Relaxed structures: Cs2AuBi

In Cs2AuBi, a fraction x of the Cs atoms was replaced by K. Every composition used one cell of 8 atoms with 4 of these sites, and the atoms and the lattice relaxed.

Cs2AuBi (Cmcm), relaxed in AM05 (VASP):
{"group": "Cmcm", "cell": {"a": 11.935, "b": 7.97, "c": 7.472}, "sites": [["Au", "4a", 0, 0, 0], ["Bi", "4c", 0, 0.2505, 0.75], ["Cs", "8g", 0.1645, 0.3062, 0.25]]}

Cs2AuBi (Cmcm), relaxed in OFR2 (VASP):
{"group": "Cmcm", "cell": {"a": 11.693, "b": 7.961, "c": 7.267}, "sites": [["Au", "4a", 0, 0, 0], ["Bi", "4c", 0, 0.2564, 0.75], ["Cs", "8g", 0.1658, 0.3111, 0.25]]}

Cs2AuBi (Cmcm), relaxed in LDA (SIESTA):
{"group": "Cmcm", "cell": {"a": 11.372, "b": 7.922, "c": 6.904}, "sites": [["Au", "4a", 0, 0, 0], ["Bi", "4c", 0, 0.2706, 0.75], ["Cs", "8g", 0.1696, 0.3138, 0.25]]}

Cs3KAu2Bi2 (Pm), relaxed in r2SCAN (our DFT code):
{"group": "Pm", "cell": {"a": 6.645, "b": 7.354, "c": 7.484, "beta": 111.68}, "sites": [["Au", "2c", 0.0073, 0.2467, 0.9922], ["Bi", "1a", 0.2141, 0, 0.2769], ["Bi", "1b", 0.7763, 0.5, 0.7274], ["Cs", "1a", 0.4873, 0, 0.8741], ["Cs", "1b", 0.166, 0.5, 0.45], ["Cs", "1b", 0.5155, 0.5, 0.1324], ["K", "1a", 0.826, 0, 0.5549]]}

Cs3KAu2Bi2 (Pm), relaxed in PBEsol (our DFT code):
{"group": "Pm", "cell": {"a": 6.648, "b": 7.133, "c": 7.299, "beta": 111.09}, "sites": [["Au", "2c", 0.0072, 0.247, 0.9917], ["Bi", "1a", 0.2316, 0, 0.2786], ["Bi", "1b", 0.7591, 0.5, 0.7266], ["Cs", "1a", 0.4936, 0, 0.8677], ["Cs", "1b", 0.1581, 0.5, 0.4575], ["Cs", "1b", 0.508, 0.5, 0.139], ["K", "1a", 0.8352, 0, 0.5472]]}

Cs3KAu2Bi2 (Pm), relaxed in AM05 (VASP):
{"group": "Pm", "cell": {"a": 6.756, "b": 7.33, "c": 7.345, "beta": 111.7}, "sites": [["Au", "2c", 0.0063, 0.2475, 0.9919], ["Bi", "1a", 0.2252, 0, 0.2727], ["Bi", "1b", 0.7653, 0.5, 0.7313], ["Cs", "1a", 0.4992, 0, 0.871], ["Cs", "1b", 0.159, 0.5, 0.4578], ["Cs", "1b", 0.5028, 0.5, 0.1356], ["K", "1a", 0.8361, 0, 0.5477]]}

Cs3KAu2Bi2 (Pm), relaxed in HSE06 (our DFT code):
{"group": "Pm", "cell": {"a": 6.803, "b": 7.339, "c": 7.393, "beta": 110.94}, "sites": [["Au", "2c", 0.0058, 0.2478, 0.9922], ["Bi", "1a", 0.2229, 0, 0.2702], ["Bi", "1b", 0.7671, 0.5, 0.7334], ["Cs", "1a", 0.4913, 0, 0.8635], ["Cs", "1b", 0.1651, 0.5, 0.4651], ["Cs", "1b", 0.512, 0.5, 0.1431], ["K", "1a", 0.83, 0, 0.5402]]}

Cs3KAu2Bi2 (Pm), relaxed in LDA (SIESTA) (doubtful: it relaxed to a cell whose proportions differ from the given one's by over 8%):
{"group": "Pm", "cell": {"a": 6.441, "b": 6.786, "c": 7.27, "beta": 109.52}, "sites": [["Au", "2c", 0.0086, 0.2484, 0.9913], ["Bi", "1a", 0.2414, 0, 0.2878], ["Bi", "1b", 0.7462, 0.5, 0.7155], ["Cs", "1a", 0.4799, 0, 0.8636], ["Cs", "1b", 0.1559, 0.5, 0.4592], ["Cs", "1b", 0.5248, 0.5, 0.1442], ["K", "1a", 0.8344, 0, 0.5471]]}

CsKAuBi (Ama2), relaxed in PBEsol (our DFT code):
{"group": "Ama2", "cell": {"a": 7.019, "b": 7.861, "c": 11.24}, "sites": [["Au", "4a", 0, 0, 0.9854], ["Bi", "4b", 0.25, 0.2644, 0.0063], ["Cs", "4b", 0.25, 0.1889, 0.6702], ["K", "4b", 0.25, 0.188, 0.3381]]}

CsKAuBi (Ama2), relaxed in AM05 (VASP):
{"group": "Ama2", "cell": {"a": 7.186, "b": 7.889, "c": 11.396}, "sites": [["Au", "4a", 0, 0, 0.986], ["Bi", "4b", 0.25, 0.2591, 0.006], ["Cs", "4b", 0.25, 0.1907, 0.6697], ["K", "4b", 0.25, 0.1903, 0.3384]]}

CsKAuBi (Ama2), relaxed in r2SCAN+D3(BJ) (our DFT code):
{"group": "Ama2", "cell": {"a": 7.068, "b": 7.879, "c": 11.228}, "sites": [["Au", "4a", 0, 0, 0.9835], ["Bi", "4b", 0.25, 0.2642, 0.0067], ["Cs", "4b", 0.25, 0.1891, 0.6707], ["K", "4b", 0.25, 0.1869, 0.3391]]}

CsKAuBi (Ama2), relaxed in HSE06 (our DFT code):
{"group": "Ama2", "cell": {"a": 7.223, "b": 7.998, "c": 11.401}, "sites": [["Au", "4a", 0, 0, 0.9865], ["Bi", "4b", 0.25, 0.2567, 0.0062], ["Cs", "4b", 0.25, 0.1844, 0.6698], ["K", "4b", 0.25, 0.1831, 0.3375]]}

CsKAuBi (Ama2), relaxed in LDA (SIESTA):
{"group": "Ama2", "cell": {"a": 6.715, "b": 7.833, "c": 10.913}, "sites": [["Au", "4a", 0, 0, 0.9833], ["Bi", "4b", 0.25, 0.2764, 0.0072], ["Cs", "4b", 0.25, 0.1862, 0.6743], ["K", "4b", 0.25, 0.1838, 0.3352]]}

CsK3Au2Bi2 (Pm), relaxed in PBEsol (our DFT code):
{"group": "Pm", "cell": {"a": 6.465, "b": 6.788, "c": 7.037, "beta": 109.05}, "sites": [["Au", "2c", 0.9893, 0.2399, 0.9997], ["Bi", "1a", 0.257, 0, 0.2882], ["Bi", "1b", 0.7563, 0.5, 0.7141], ["Cs", "1b", 0.5117, 0.5, 0.1395], ["K", "1a", 0.4898, 0, 0.861], ["K", "1a", 0.8426, 0, 0.535], ["K", "1b", 0.1639, 0.5, 0.4629]]}

CsK3Au2Bi2 (Pm), relaxed in AM05 (VASP):
{"group": "Pm", "cell": {"a": 6.552, "b": 6.933, "c": 7.076, "beta": 109.49}, "sites": [["Au", "2c", 0.9896, 0.2429, 0.0002], ["Bi", "1a", 0.2511, 0, 0.2819], ["Bi", "1b", 0.7588, 0.5, 0.7171], ["Cs", "1b", 0.5084, 0.5, 0.1381], ["K", "1a", 0.4961, 0, 0.8627], ["K", "1a", 0.8434, 0, 0.5358], ["K", "1b", 0.1631, 0.5, 0.464]]}

CsK3Au2Bi2 (Pm), relaxed in HSE06 (our DFT code):
{"group": "Pm", "cell": {"a": 6.588, "b": 6.949, "c": 7.116, "beta": 108.75}, "sites": [["Au", "2c", 0.9906, 0.2441, 0], ["Bi", "1a", 0.2482, 0, 0.279], ["Bi", "1b", 0.7599, 0.5, 0.7187], ["Cs", "1b", 0.5153, 0.5, 0.1449], ["K", "1a", 0.4888, 0, 0.8564], ["K", "1a", 0.8371, 0, 0.5288], ["K", "1b", 0.1694, 0.5, 0.4723]]}

CsK3Au2Bi2 (Pm), relaxed in LDA (SIESTA):
{"group": "Pm", "cell": {"a": 6.301, "b": 6.519, "c": 6.926, "beta": 107.69}, "sites": [["Au", "2c", 0.9893, 0.2399, 0.0009], ["Bi", "1a", 0.2689, 0, 0.2994], ["Bi", "1b", 0.7457, 0.5, 0.7034], ["Cs", "1b", 0.5194, 0.5, 0.1407], ["K", "1a", 0.4794, 0, 0.8587], ["K", "1a", 0.8443, 0, 0.5291], ["K", "1b", 0.1637, 0.5, 0.4669]]}

K2AuBi (Cmcm), relaxed in r2SCAN (our DFT code):
{"group": "Cmcm", "cell": {"a": 10.715, "b": 7.86, "c": 6.758}, "sites": [["Au", "4a", 0, 0, 0], ["Bi", "4c", 0, 0.2757, 0.75], ["K", "8g", 0.1691, 0.3174, 0.25]]}

K2AuBi (Cmcm), relaxed in PBEsol (our DFT code):
{"group": "Cmcm", "cell": {"a": 10.661, "b": 7.811, "c": 6.619}, "sites": [["Au", "4a", 0, 0, 0], ["Bi", "4c", 0, 0.2785, 0.75], ["K", "8g", 0.1706, 0.3189, 0.25]]}

K2AuBi (Cmcm), relaxed in AM05 (VASP):
{"group": "Cmcm", "cell": {"a": 10.783, "b": 7.841, "c": 6.739}, "sites": [["Au", "4a", 0, 0, 0], ["Bi", "4c", 0, 0.2744, 0.75], ["K", "8g", 0.1701, 0.3178, 0.25]]}

K2AuBi (Cmcm), relaxed in r2SCAN+D3(BJ) (our DFT code):
{"group": "Cmcm", "cell": {"a": 10.547, "b": 7.841, "c": 6.613}, "sites": [["Au", "4a", 0, 0, 0], ["Bi", "4c", 0, 0.2794, 0.75], ["K", "8g", 0.1704, 0.3211, 0.25]]}

K2AuBi (Cmcm), relaxed in LDA (SIESTA):
{"group": "Cmcm", "cell": {"a": 10.304, "b": 7.786, "c": 6.35}, "sites": [["Au", "4a", 0, 0, 0], ["Bi", "4c", 0, 0.2899, 0.75], ["K", "8g", 0.1745, 0.3239, 0.25]]}
